Relaxed point defects in InSi11Y16 (P-4)

Each is one defect in a periodic cell, named by the atoms that it adds and removes. Nearby atoms may have rearranged, and its site needn't be the most stable one. Unless it was free, the lattice is the bulk crystal's, which may come from another functional.

Si in place of one In atom (InSi23Y32), relaxed in r2SCAN:
56
Lattice="-8.7952 -8.7952 0 -8.7952 0 8.7952 17.5904 17.5904 -17.5904" pbc="T T T"
Y 9.342 9.388 -17.033
Y 14.826 15.978 -15.972
Y 11.57 11.688 -14.781
Si 8.8 10.997 -14.291
Si 6.585 7.693 -13.188
Si 11.001 14.308 -13.194
Y 12.607 17.005 -12.63
Y 7.179 10.423 -11.566
Y 10.423 11.562 -11.569
Si 7.701 13.195 -10.992
Y 1.627 6.034 -10.416
Y 7.177 7.18 -10.418
Si 4.404 6.598 -9.884
Y 3.83 9.408 -9.485
Y 4.979 12.619 -9.359
Si 2.206 3.287 -8.79
Si 6.601 9.897 -8.795
Y 0.574 0.585 -8.211
Y -0.573 3.826 -8.22
Si 0.004 6.598 -7.695
Y 2.774 5.908 -7.203
Y 6.058 7.154 -7.185
In 3.302 8.798 -6.594
Si 5.509 13.207 -6.589
Y -2.736 1.646 -6.005
Si 0.021 2.204 -5.491
Y -0.572 4.974 -4.977
Y 0.547 8.207 -4.952
Si -2.195 -1.097 -4.395
Si 2.201 5.507 -4.394
Y -3.805 4.98 -3.81
Y -4.965 -0.608 -3.704
Si -4.391 2.202 -3.306
Y -1.618 1.621 -2.772
Y 1.615 2.787 -2.777
Si -1.095 4.4 -2.197
Si 1.096 8.792 -2.186
Y 1.614 6.013 -1.617
Si -4.395 -2.193 -1.084
Y -4.983 0.591 -0.56
Y -3.804 3.821 -0.584
Si -6.594 -5.502 0
Si -2.211 1.107 -0.001
Y -9.367 -4.969 0.582
Si -8.774 -2.199 1.096
Y -6.002 -2.758 1.612
Si -5.492 0.002 2.2
Si -3.286 4.388 2.195
Y -11.559 -7.178 2.783
Y -6.001 2.762 2.789
Y -9.369 -3.822 3.825
Y -8.222 -0.58 3.816
Y -12.612 -3.819 4.965
Si -13.19 -6.597 5.485
Si -7.699 0.009 6.586
Y -10.412 -1.622 7.171

One In vacancy (InSi22Y32), relaxed in r2SCAN:
55
Lattice="-8.7952 -8.7952 0 -8.7952 0 8.7952 17.5904 17.5904 -17.5904" pbc="T T T"
Y 9.315 9.383 -17.046
Y 14.824 15.946 -15.957
Y 11.527 11.723 -14.898
Si 8.783 11.003 -14.316
Si 6.585 7.674 -13.182
Si 11.017 14.237 -13.186
Y 4.99 5.001 -12.574
Y 3.819 8.211 -12.595
Y 7.187 10.433 -11.596
Y 10.441 11.548 -11.627
Si 7.721 13.195 -11.003
Y 1.633 6.013 -10.417
Y 7.179 7.193 -10.413
Si 4.406 6.596 -9.867
Y 3.807 9.403 -9.46
Y 4.99 12.608 -9.357
Si 2.23 3.269 -8.837
Si 6.604 9.888 -8.837
Y 0.561 0.583 -8.213
Y -0.547 3.822 -8.24
Si -0.005 6.592 -7.699
Y 2.765 5.947 -7.185
Y 6.047 7.147 -7.182
In 3.308 8.841 -6.534
Si 5.485 13.173 -6.55
Y 6.085 10.41 -6.101
Si 0.024 2.193 -5.513
Y -0.584 4.958 -4.984
Y 0.56 8.215 -4.956
Si -2.218 -1.027 -4.385
Si 2.191 5.516 -4.383
Y -3.834 -3.813 -3.809
Y -4.968 -0.597 -3.657
Y -1.611 1.611 -2.809
Y 1.611 2.772 -2.81
Si -1.174 4.377 -2.212
Si 1.16 8.807 -2.19
Y -1.631 -1.618 -1.621
Y 1.604 5.993 -1.615
Si -4.406 -2.207 -1.063
Y -5.023 0.549 -0.459
Y -3.785 3.835 -0.505
Si -6.609 -5.486 -0.055
Si -2.247 1.115 -0.044
Y -0.576 3.819 0.572
Si -8.782 -2.204 1.097
Y -6.004 -2.751 1.613
Si -5.506 -0.006 2.248
Si -3.291 4.391 2.227
Y -2.777 1.602 2.771
Y -5.999 2.781 2.773
Y -9.386 -3.822 3.817
Y -8.212 -0.589 3.811
Si -13.19 -6.596 5.488
Si -7.72 0.001 6.58
